Relaxed structures from a DFT study of Ti on Ru's site at the I2 stacking fault on (0001) in Ru (P63/mmc)

They can include metastable forms and reference structures, such as a clean host or a free molecule. Learned potentials proposed many of the starting structures, and made any amorphous part.

A guest at one site (Ru143Ti), relaxed in r2SCAN:
144
Lattice="8.1128 -4.6839 0 0 9.3679 0 -1.3521 -0.7807 25.6536" pbc="T T T"
Ru 6.763 -3.902 2.086
Ru 2.705 -1.561 2.085
Ru 5.411 -1.56 2.086
Ru 1.353 0.781 2.098
Ru 4.058 0.782 2.086
Ru 6.762 0.782 2.087
Ru 0.001 3.123 2.085
Ru 2.706 3.123 2.086
Ru 5.409 3.123 2.086
Ru 1.354 5.466 2.086
Ru 4.058 5.465 2.087
Ru 0.003 7.808 2.086
Ru 4.062 -2.342 4.218
Ru 6.765 -2.34 4.227
Ru 0.004 0.003 4.22
Ru 2.708 0.003 4.22
Ru 5.415 0.002 4.217
Ru 1.356 2.344 4.22
Ru 4.059 2.344 4.227
Ru 6.763 2.342 4.218
Ru 0.003 4.688 4.218
Ru 2.709 4.688 4.217
Ru 5.41 4.686 4.218
Ru 1.356 7.028 4.227
Ru 6.76 -3.899 6.349
Ru 2.703 -1.564 6.349
Ru -0.003 3.123 6.349
Ru 0.003 7.804 6.349
Ru 5.412 -1.562 6.364
Ru 1.353 0.781 6.369
Ru 4.059 0.784 6.351
Ru 6.762 0.781 6.358
Ru 2.708 3.123 6.351
Ru 5.407 3.122 6.363
Ru 1.353 5.468 6.364
Ru 4.057 5.466 6.358
Ru 4.06 -2.341 8.467
Ru 6.774 -2.347 8.483
Ru 0.002 0.001 8.462
Ru 2.706 0.001 8.466
Ru 5.412 0.001 8.467
Ru 1.354 2.343 8.466
Ru 4.049 2.338 8.481
Ru 6.763 2.344 8.466
Ru 0.003 4.686 8.467
Ru 2.707 4.686 8.467
Ru 5.411 4.685 8.466
Ru 1.354 7.04 8.483
Ru 6.715 -3.916 10.61
Ru 2.723 -1.594 10.61
Ru 5.397 -1.563 10.602
Ru 4.083 0.767 10.61
Ru 6.749 0.775 10.605
Ru 5.403 3.12 10.603
Ru -0.019 3.155 10.61
Ru 2.706 3.153 10.61
Ru 1.345 5.455 10.602
Ru 4.046 5.457 10.605
Ru -0.034 7.773 10.61
Ti 1.339 0.773 10.653
Ru 5.437 -3.106 12.84
Ru 4.048 -0.767 12.827
Ru 6.769 -0.796 12.839
Ru 5.399 1.578 12.838
Ru 1.36 3.889 12.827
Ru 4.066 3.887 12.838
Ru 6.786 3.918 12.83
Ru 0.029 6.262 12.84
Ru 2.695 6.26 12.839
Ru 1.363 -0.81 12.859
Ru -0.02 1.586 12.859
Ru 2.737 1.58 12.855
Ru 4.053 -2.343 14.971
Ru 6.755 -2.342 14.979
Ru -0.002 -0.001 14.975
Ru 2.703 -0.001 14.976
Ru 5.406 0 14.972
Ru 1.351 2.341 14.976
Ru 4.056 2.342 14.978
Ru 6.76 2.34 14.971
Ru -0.003 4.682 14.971
Ru 2.703 4.682 14.972
Ru 5.407 4.684 14.971
Ru 1.349 7.021 14.979
Ru 5.406 -3.123 17.084
Ru 1.351 -0.78 17.088
Ru 4.056 -0.781 17.08
Ru 6.759 -0.779 17.084
Ru 0 1.56 17.088
Ru 2.702 1.56 17.09
Ru 5.41 1.561 17.083
Ru 1.352 3.903 17.08
Ru 4.057 3.904 17.083
Ru 6.761 3.904 17.079
Ru -0.002 6.243 17.084
Ru 2.705 6.243 17.084
Ru 4.053 -2.344 19.223
Ru 6.756 -2.344 19.221
Ru -0.006 -0.003 19.225
Ru 2.701 -0.003 19.223
Ru 5.405 -0.002 19.225
Ru 1.348 2.341 19.223
Ru 4.053 2.34 19.22
Ru 6.757 2.341 19.224
Ru -0.004 4.682 19.223
Ru 2.7 4.682 19.225
Ru 5.406 4.682 19.224
Ru 1.348 7.023 19.221
Ru 5.407 -3.123 21.358
Ru 1.351 -0.782 21.357
Ru 4.055 -0.782 21.354
Ru 6.759 -0.781 21.355
Ru -0.001 1.561 21.357
Ru 2.704 1.561 21.358
Ru 5.407 1.56 21.355
Ru 1.351 3.903 21.354
Ru 4.054 3.902 21.355
Ru 6.759 3.903 21.356
Ru -0.001 6.244 21.358
Ru 2.703 6.244 21.355
Ru 4.054 -2.343 23.484
Ru 6.758 -2.343 23.482
Ru -0.003 -0.001 23.484
Ru 2.702 -0.001 23.483
Ru 5.406 -0.001 23.486
Ru 1.35 2.341 23.483
Ru 4.054 2.341 23.483
Ru 6.759 2.34 23.484
Ru -0.002 4.683 23.484
Ru 2.702 4.682 23.486
Ru 5.406 4.683 23.484
Ru 1.35 7.024 23.482
Ru 2.706 -3.122 25.612
Ru 5.412 -3.122 25.613
Ru -1.349 -0.779 25.61
Ru 1.354 -0.779 25.611
Ru 4.059 -0.779 25.612
Ru 0.002 1.562 25.611
Ru 2.706 1.562 25.614
Ru 5.412 1.562 25.612
Ru -1.351 3.905 25.612
Ru 1.355 3.904 25.612
Ru 4.059 3.905 25.612
Ru 0.003 6.247 25.613

A guest at one site (Ru143Ti), relaxed in r2SCAN:
144
Lattice="8.1128 -4.6839 0 0 9.3679 0 -1.3521 -0.7807 25.6536" pbc="T T T"
Ru 6.762 -3.903 2.089
Ru 2.705 -1.559 2.09
Ru 5.409 -1.559 2.082
Ru 1.354 0.782 2.09
Ru 4.059 0.782 2.082
Ru 6.762 0.78 2.082
Ru 0.002 3.122 2.09
Ru 2.707 3.124 2.082
Ru 5.412 3.125 2.09
Ru 1.354 5.464 2.082
Ru 4.057 5.466 2.082
Ru 0.001 7.807 2.089
Ru 4.06 -2.339 4.222
Ru 6.768 -2.331 4.21
Ru 0.004 0.002 4.239
Ru 2.714 -0.004 4.21
Ru 5.413 0.003 4.218
Ru 4.061 2.345 4.222
Ru 6.757 2.342 4.211
Ru 1.354 2.352 4.21
Ru 0.004 4.686 4.222
Ru 2.709 4.686 4.218
Ru 5.407 4.681 4.211
Ru 1.365 7.027 4.21
Ru 6.76 -3.901 6.341
Ru 1.356 0.783 6.341
Ru 0.002 7.804 6.341
Ru 2.698 -1.558 6.363
Ru 5.408 -1.561 6.358
Ru 4.057 0.782 6.358
Ru 6.763 0.781 6.359
Ru 0 3.115 6.363
Ru 2.706 3.122 6.358
Ru 5.417 3.127 6.364
Ru 1.352 5.464 6.358
Ru 4.057 5.466 6.359
Ru 4.059 -2.34 8.471
Ru 6.767 -2.33 8.474
Ti 0.004 0.002 8.511
Ru 2.715 -0.008 8.474
Ru 5.411 0.001 8.475
Ru 4.058 2.343 8.47
Ru 6.752 2.342 8.475
Ru 1.35 2.355 8.474
Ru 0.003 4.685 8.471
Ru 2.707 4.685 8.475
Ru 5.404 4.677 8.475
Ru 1.366 7.025 8.474
Ru 6.723 -3.891 10.645
Ru 2.682 -1.562 10.603
Ru 5.395 -1.573 10.606
Ru 1.372 0.792 10.649
Ru 4.043 0.786 10.606
Ru 6.762 0.774 10.606
Ru -0.012 3.104 10.603
Ru 2.702 3.108 10.606
Ru 5.41 3.123 10.603
Ru 1.335 5.459 10.606
Ru 4.051 5.469 10.606
Ru -0.009 7.768 10.645
Ru 5.413 -3.116 12.835
Ru 1.353 -0.772 12.839
Ru 4.07 -0.773 12.845
Ru 6.766 -0.773 12.843
Ru 0.008 1.558 12.839
Ru 2.713 1.566 12.831
Ru 5.419 1.562 12.844
Ru 1.365 3.911 12.845
Ru 4.062 3.912 12.844
Ru 6.776 3.912 12.84
Ru 0.008 6.245 12.835
Ru 2.714 6.246 12.843
Ru 4.053 -2.342 14.97
Ru 6.757 -2.344 14.975
Ru -0.002 -0.001 14.975
Ru 2.703 -0.001 14.975
Ru 5.406 -0.001 14.969
Ru 1.351 2.341 14.975
Ru 4.055 2.341 14.97
Ru 6.759 2.34 14.975
Ru -0.002 4.681 14.97
Ru 2.702 4.683 14.969
Ru 5.406 4.683 14.975
Ru 1.348 7.023 14.975
Ru 5.407 -3.123 17.083
Ru 1.352 -0.782 17.084
Ru 4.056 -0.78 17.087
Ru 6.759 -0.781 17.085
Ru -0.001 1.562 17.084
Ru 2.703 1.561 17.082
Ru 5.408 1.561 17.085
Ru 1.352 3.902 17.087
Ru 4.056 3.903 17.085
Ru 6.758 3.902 17.085
Ru -0.001 6.244 17.083
Ru 2.703 6.244 17.085
Ru 4.052 -2.343 19.221
Ru 6.756 -2.346 19.224
Ru -0.005 -0.003 19.222
Ru 2.7 -0.001 19.222
Ru 5.404 -0.003 19.219
Ru 1.349 2.339 19.222
Ru 4.054 2.34 19.223
Ru 6.757 2.34 19.225
Ru -0.004 4.681 19.221
Ru 2.7 4.682 19.219
Ru 5.405 4.682 19.225
Ru 1.346 7.024 19.224
Ru 5.406 -3.122 21.354
Ru 1.351 -0.782 21.354
Ru 4.055 -0.781 21.356
Ru 6.759 -0.782 21.354
Ru -0.002 1.561 21.354
Ru 2.703 1.561 21.354
Ru 5.406 1.56 21.355
Ru 1.351 3.902 21.356
Ru 4.054 3.902 21.355
Ru 6.76 3.903 21.358
Ru 0 6.243 21.354
Ru 2.702 6.244 21.354
Ru 4.054 -2.343 23.483
Ru 6.758 -2.344 23.484
Ru -0.003 -0.002 23.481
Ru 2.702 -0.001 23.483
Ru 5.407 -0.001 23.482
Ru 1.35 2.341 23.483
Ru 4.055 2.341 23.484
Ru 6.759 2.342 23.482
Ru -0.002 4.682 23.483
Ru 2.702 4.683 23.482
Ru 5.408 4.682 23.482
Ru 1.349 7.024 23.484
Ru 2.706 -3.121 25.61
Ru 5.412 -3.121 25.61
Ru -1.349 -0.779 25.622
Ru 1.354 -0.78 25.609
Ru 4.059 -0.779 25.612
Ru 0.001 1.562 25.609
Ru 2.707 1.563 25.609
Ru 5.411 1.564 25.61
Ru -1.35 3.904 25.61
Ru 1.355 3.905 25.612
Ru 4.06 3.904 25.61
Ru 0.003 6.247 25.61

A guest at one site (Ru143Ti), relaxed in r2SCAN:
144
Lattice="8.1128 -4.6839 0 0 9.3679 0 -1.3521 -0.7807 25.6536" pbc="T T T"
Ru 6.757 -3.896 2.078
Ru 2.703 -1.567 2.077
Ru 5.41 -1.561 2.086
Ru 1.354 0.782 2.105
Ru 4.063 0.788 2.078
Ru 6.762 0.782 2.083
Ru -0.006 3.124 2.077
Ru 2.714 3.125 2.078
Ru 5.41 3.123 2.085
Ru 1.354 5.466 2.086
Ru 4.058 5.465 2.083
Ru 0.005 7.8 2.078
Ru 4.063 -2.338 4.219
Ru 6.769 -2.341 4.226
Ru -0.002 -0.001 4.2
Ru 2.714 -0.002 4.202
Ru 5.412 0 4.219
Ru 4.057 2.342 4.226
Ru 6.762 2.346 4.219
Ru 1.355 2.351 4.202
Ru 0.006 4.687 4.219
Ru 2.706 4.687 4.219
Ru 5.413 4.683 4.219
Ru 1.357 7.033 4.226
Ru 6.749 -3.894 6.36
Ru 2.704 -1.577 6.361
Ru 5.408 -1.561 6.362
Ti 1.353 0.781 6.37
Ru 4.069 0.79 6.361
Ru 6.762 0.781 6.363
Ru -0.014 3.13 6.361
Ru 2.718 3.129 6.361
Ru 5.41 3.123 6.363
Ru 1.352 5.464 6.362
Ru 4.057 5.465 6.363
Ru 0.002 7.792 6.36
Ru 4.061 -2.339 8.478
Ru 6.769 -2.344 8.473
Ru -0.002 -0.001 8.492
Ru 2.71 -0.001 8.492
Ru 5.41 -0.002 8.478
Ru 1.354 2.347 8.492
Ru 4.054 2.34 8.473
Ru 6.761 2.345 8.478
Ru 0.005 4.687 8.478
Ru 2.703 4.687 8.478
Ru 5.411 4.683 8.478
Ru 1.355 7.034 8.473
Ru 6.743 -3.911 10.623
Ru 2.701 -1.575 10.625
Ru 5.397 -1.565 10.606
Ru 1.342 0.775 10.581
Ru 4.058 0.773 10.624
Ru 6.75 0.774 10.612
Ru -0.013 3.126 10.625
Ru 2.698 3.128 10.624
Ru 5.402 3.119 10.608
Ru 1.344 5.456 10.606
Ru 4.045 5.459 10.612
Ru -0.016 7.795 10.623
Ru 5.421 -3.119 12.839
Ru 1.361 -0.78 12.845
Ru 4.062 -0.774 12.837
Ru 6.774 -0.776 12.838
Ru 0.005 1.568 12.845
Ru 2.717 1.569 12.846
Ru 5.413 1.564 12.837
Ru 1.361 3.905 12.837
Ru 4.06 3.906 12.837
Ru 6.775 3.912 12.837
Ru 0.009 6.255 12.839
Ru 2.715 6.255 12.838
Ru 4.054 -2.343 14.973
Ru 6.758 -2.343 14.972
Ru -0.002 -0.001 14.973
Ru 2.702 -0.001 14.972
Ru 5.407 -0.001 14.974
Ru 1.35 2.34 14.972
Ru 4.055 2.341 14.972
Ru 6.759 2.34 14.973
Ru -0.002 4.682 14.973
Ru 2.703 4.683 14.974
Ru 5.406 4.683 14.973
Ru 1.35 7.024 14.972
Ru 5.407 -3.124 17.085
Ru 1.351 -0.781 17.085
Ru 4.056 -0.781 17.083
Ru 6.759 -0.78 17.083
Ru -0.001 1.561 17.085
Ru 2.703 1.561 17.085
Ru 5.409 1.56 17.084
Ru 1.352 3.903 17.083
Ru 4.056 3.904 17.084
Ru 6.76 3.903 17.083
Ru -0.001 6.245 17.085
Ru 2.704 6.244 17.083
Ru 4.052 -2.343 19.221
Ru 6.756 -2.344 19.22
Ru -0.004 -0.003 19.224
Ru 2.701 -0.002 19.221
Ru 5.404 -0.003 19.222
Ru 1.349 2.34 19.221
Ru 4.053 2.34 19.22
Ru 6.757 2.34 19.221
Ru -0.003 4.681 19.221
Ru 2.7 4.681 19.222
Ru 5.406 4.682 19.221
Ru 1.348 7.023 19.22
Ru 5.407 -3.123 21.354
Ru 1.351 -0.782 21.353
Ru 4.055 -0.782 21.354
Ru 6.759 -0.781 21.353
Ru -0.002 1.56 21.353
Ru 2.703 1.561 21.354
Ru 5.407 1.561 21.353
Ru 1.351 3.902 21.354
Ru 4.055 3.903 21.353
Ru 6.76 3.903 21.353
Ru -0.002 6.244 21.354
Ru 2.703 6.244 21.353
Ru 4.054 -2.343 23.482
Ru 6.757 -2.344 23.48
Ru -0.002 -0.001 23.49
Ru 2.701 0 23.48
Ru 5.407 -0.001 23.483
Ru 1.351 2.339 23.48
Ru 4.054 2.341 23.481
Ru 6.76 2.341 23.481
Ru -0.002 4.683 23.482
Ru 2.702 4.683 23.483
Ru 5.408 4.684 23.481
Ru 1.348 7.024 23.48
Ru 2.708 -3.123 25.607
Ru 5.412 -3.122 25.614
Ru -1.35 -0.779 25.612
Ru 1.355 -0.78 25.612
Ru 4.06 -0.779 25.608
Ru 0.002 1.563 25.612
Ru 2.706 1.562 25.613
Ru 5.41 1.562 25.607
Ru -1.35 3.906 25.607
Ru 1.355 3.905 25.608
Ru 4.058 3.905 25.607
Ru 0.002 6.248 25.614

A guest at one site (Ru143Ti), relaxed in r2SCAN:
144
Lattice="8.1128 -4.6839 0 0 9.3679 0 -1.3521 -0.7807 25.6536" pbc="T T T"
Ru 6.75 -3.894 2.089
Ru 2.705 -1.576 2.089
Ru 5.408 -1.56 2.088
Ti 1.354 0.782 2.095
Ru 4.07 0.79 2.089
Ru 6.762 0.782 2.089
Ru -0.013 3.13 2.089
Ru 2.719 3.13 2.089
Ru 5.411 3.124 2.088
Ru 1.353 5.464 2.088
Ru 4.058 5.465 2.089
Ru 0.003 7.793 2.089
Ru 4.062 -2.338 4.227
Ru 6.77 -2.342 4.219
Ru -0.002 -0.001 4.245
Ru 2.714 -0.002 4.243
Ru 5.412 0 4.228
Ru 4.056 2.342 4.22
Ru 6.763 2.346 4.227
Ru 1.355 2.351 4.243
Ru 0.006 4.687 4.227
Ru 2.706 4.687 4.228
Ru 5.413 4.684 4.227
Ru 1.357 7.034 4.219
Ru 1.353 0.781 6.347
Ru 6.757 -3.897 6.373
Ru 2.701 -1.568 6.375
Ru 5.409 -1.561 6.363
Ru 4.061 0.787 6.373
Ru 6.761 0.781 6.368
Ru -0.007 3.123 6.375
Ru 2.713 3.123 6.373
Ru 5.409 3.123 6.364
Ru 1.352 5.465 6.363
Ru 4.057 5.465 6.368
Ru 0.004 7.8 6.373
Ru 4.06 -2.342 8.48
Ru 6.763 -2.342 8.475
Ru 0.003 0.002 8.475
Ru 2.706 0.002 8.476
Ru 5.412 0 8.48
Ru 1.354 2.342 8.476
Ru 4.058 2.343 8.476
Ru 6.762 2.343 8.48
Ru 0.002 4.687 8.48
Ru 2.706 4.687 8.48
Ru 5.41 4.685 8.48
Ru 1.354 7.028 8.475
Ru 6.752 -3.91 10.612
Ru 2.695 -1.568 10.613
Ru 5.397 -1.564 10.612
Ru 1.341 0.774 10.596
Ru 4.048 0.773 10.612
Ru 6.75 0.775 10.608
Ru -0.01 3.118 10.613
Ru 2.694 3.119 10.612
Ru 5.4 3.118 10.613
Ru 1.344 5.456 10.612
Ru 4.046 5.459 10.608
Ru -0.01 7.803 10.612
Ru 5.421 -3.116 12.841
Ru 1.365 -0.779 12.84
Ru 4.066 -0.777 12.835
Ru 6.772 -0.778 12.837
Ru 0.008 1.571 12.84
Ru 2.715 1.568 12.84
Ru 5.415 1.569 12.837
Ru 1.36 3.91 12.835
Ru 4.066 3.905 12.837
Ru 6.769 3.908 12.836
Ru 0.012 6.253 12.841
Ru 2.712 6.254 12.837
Ru 4.054 -2.343 14.97
Ru 6.759 -2.343 14.969
Ru -0.002 -0.001 14.97
Ru 2.702 -0.001 14.97
Ru 5.406 -0.001 14.971
Ru 1.35 2.34 14.97
Ru 4.054 2.341 14.969
Ru 6.76 2.341 14.969
Ru -0.002 4.683 14.97
Ru 2.702 4.682 14.971
Ru 5.407 4.684 14.969
Ru 1.35 7.025 14.969
Ru 5.408 -3.124 17.082
Ru 1.35 -0.78 17.081
Ru 4.056 -0.781 17.081
Ru 6.759 -0.781 17.081
Ru -0.001 1.559 17.081
Ru 2.703 1.561 17.083
Ru 5.409 1.56 17.081
Ru 1.352 3.903 17.081
Ru 4.056 3.904 17.081
Ru 6.761 3.904 17.079
Ru -0.001 6.246 17.082
Ru 2.703 6.244 17.081
Ru 4.053 -2.344 19.217
Ru 6.755 -2.345 19.217
Ru -0.004 -0.002 19.231
Ru 2.7 -0.001 19.218
Ru 5.405 -0.002 19.219
Ru 1.349 2.339 19.218
Ru 4.052 2.34 19.217
Ru 6.759 2.34 19.218
Ru -0.004 4.682 19.217
Ru 2.701 4.682 19.219
Ru 5.406 4.683 19.218
Ru 1.346 7.023 19.217
Ru 4.057 -0.782 21.349
Ru 6.758 -0.78 21.349
Ru 5.406 1.559 21.349
Ru 1.352 3.904 21.349
Ru 4.053 3.903 21.349
Ru 2.704 6.243 21.349
Ru 5.407 -3.124 21.355
Ru 1.352 -0.782 21.354
Ru -0.001 1.561 21.354
Ru 2.702 1.56 21.355
Ru 6.759 3.902 21.354
Ru -0.002 6.244 21.355
Ru 4.054 -2.343 23.483
Ru 6.75 -2.343 23.471
Ru -0.002 -0.001 23.497
Ru 2.707 0.005 23.473
Ru 5.406 -0.002 23.48
Ru 1.358 2.342 23.473
Ru 4.054 2.34 23.483
Ru 6.762 2.333 23.473
Ru -0.002 4.683 23.483
Ru 2.701 4.683 23.48
Ru 5.402 4.69 23.473
Ru 1.346 7.017 23.471
Ru 2.708 -3.12 25.609
Ru 5.417 -3.124 25.617
Ru 1.359 -0.783 25.593
Ru 4.058 -0.782 25.609
Ru 0.001 1.568 25.593
Ru 2.702 1.56 25.616
Ru 5.409 1.564 25.608
Ru -1.348 3.906 25.609
Ru 1.352 3.905 25.609
Ru 4.059 3.902 25.608
Ru 6.758 3.901 25.592
Ru 0.003 6.253 25.617

A guest at one site (Ru143Ti), relaxed in r2SCAN:
144
Lattice="8.1128 -4.6839 0 0 9.3679 0 -1.3521 -0.7807 25.6536" pbc="T T T"
Ru 6.756 -3.898 2.11
Ru 2.701 -1.559 2.086
Ru 5.408 -1.562 2.094
Ru 1.36 0.785 2.111
Ru 4.057 0.785 2.094
Ru 6.765 0.781 2.093
Ru 0.001 3.119 2.086
Ru 2.708 3.121 2.094
Ru 5.414 3.126 2.085
Ru 1.351 5.464 2.094
Ru 4.059 5.468 2.093
Ru 0.002 7.8 2.11
Ru 4.06 -2.339 4.224
Ru 6.768 -2.332 4.236
Ru 0.003 0.002 4.206
Ru 2.713 -0.005 4.234
Ru 5.413 0.002 4.228
Ru 4.061 2.344 4.226
Ru 6.756 2.343 4.234
Ru 1.352 2.352 4.234
Ru 0.004 4.686 4.224
Ru 2.708 4.686 4.228
Ru 5.407 4.679 4.234
Ru 1.365 7.027 4.236
Ru 6.761 -3.903 6.363
Ru 2.704 -1.56 6.362
Ru 5.408 -1.559 6.368
Ru 1.352 0.781 6.363
Ru 4.059 0.781 6.368
Ru 6.76 0.779 6.367
Ru 0.001 3.122 6.362
Ru 2.706 3.124 6.368
Ru 5.41 3.124 6.362
Ru 1.354 5.463 6.368
Ru 4.055 5.465 6.367
Ru 0 7.807 6.363
Ru 4.058 -2.341 8.477
Ru 6.764 -2.34 8.478
Ru 0.002 0.001 8.469
Ru 2.706 0 8.478
Ru 5.41 0.001 8.477
Ru 1.353 2.343 8.478
Ru 4.059 2.344 8.478
Ru 6.762 2.344 8.477
Ru 0.002 4.685 8.477
Ru 2.706 4.685 8.477
Ru 5.411 4.684 8.477
Ru 1.356 7.028 8.478
Ru 6.749 -3.907 10.609
Ru 2.693 -1.567 10.608
Ru 5.399 -1.567 10.608
Ru 1.343 0.776 10.611
Ru 4.047 0.776 10.609
Ru 6.752 0.776 10.609
Ru -0.01 3.116 10.608
Ru 2.696 3.117 10.609
Ru 5.399 3.117 10.609
Ru 1.342 5.459 10.608
Ru 4.048 5.46 10.609
Ru -0.009 7.799 10.609
Ru 5.418 -3.115 12.835
Ru 1.362 -0.776 12.835
Ru 4.067 -0.774 12.838
Ru 6.77 -0.774 12.837
Ru 0.009 1.567 12.835
Ru 2.712 1.566 12.834
Ru 5.418 1.566 12.836
Ru 1.363 3.91 12.838
Ru 4.065 3.909 12.836
Ru 6.772 3.91 12.841
Ru 0.011 6.249 12.835
Ru 2.715 6.25 12.837
Ru 4.054 -2.343 14.968
Ru 6.759 -2.343 14.969
Ru -0.003 -0.002 14.969
Ru 2.702 -0.001 14.969
Ru 5.407 -0.001 14.968
Ru 1.35 2.341 14.969
Ru 4.055 2.341 14.969
Ru 6.759 2.342 14.967
Ru -0.002 4.682 14.968
Ru 2.703 4.683 14.968
Ru 5.408 4.682 14.967
Ru 1.35 7.025 14.969
Ru 5.409 -3.123 17.078
Ru 1.351 -0.782 17.079
Ru 4.056 -0.781 17.08
Ru 6.76 -0.782 17.079
Ru -0.002 1.561 17.079
Ru 2.704 1.561 17.079
Ru 5.407 1.562 17.078
Ru 1.352 3.903 17.08
Ru 4.056 3.902 17.078
Ru 6.76 3.903 17.091
Ru 0 6.245 17.078
Ru 2.703 6.245 17.079
Ru 4.051 -2.343 19.215
Ru 6.757 -2.346 19.222
Ru -0.003 -0.002 19.221
Ru 2.702 -0.002 19.215
Ru 5.404 -0.003 19.215
Ru 1.349 2.341 19.215
Ru 4.054 2.341 19.221
Ru 6.757 2.339 19.221
Ru -0.003 4.68 19.215
Ru 2.699 4.682 19.215
Ru 5.404 4.682 19.221
Ru 1.347 7.025 19.222
Ru 5.409 -3.116 21.343
Ru 1.357 -0.788 21.344
Ru 4.055 -0.781 21.349
Ru -0.004 1.569 21.344
Ru 5.399 1.558 21.344
Ru 1.351 3.902 21.349
Ru 4.049 3.897 21.344
Ru 0.007 6.242 21.343
Ru 6.76 -0.782 21.354
Ru 2.703 1.56 21.353
Ru 6.759 3.902 21.37
Ru 2.703 6.245 21.354
Ru 4.052 -2.345 23.48
Ru 6.758 -2.349 23.487
Ru 0.002 0.001 23.461
Ru 2.701 0.001 23.48
Ru 5.408 -0.002 23.48
Ru 1.351 2.339 23.48
Ru 4.059 2.343 23.487
Ru 6.76 2.335 23.463
Ru -0.004 4.682 23.48
Ru 2.702 4.685 23.48
Ru 5.402 4.686 23.463
Ru 1.344 7.027 23.487
Ru 2.708 -3.122 25.613
Ru 5.413 -3.106 25.614
Ti -1.351 -0.78 25.62
Ru 1.366 -0.789 25.614
Ru 4.058 -0.779 25.613
Ru 0 1.577 25.614
Ru 2.705 1.562 25.613
Ru 5.398 1.557 25.613
Ru -1.349 3.907 25.613
Ru 1.354 3.904 25.613
Ru 4.048 3.896 25.613
Ru 0.016 6.241 25.614
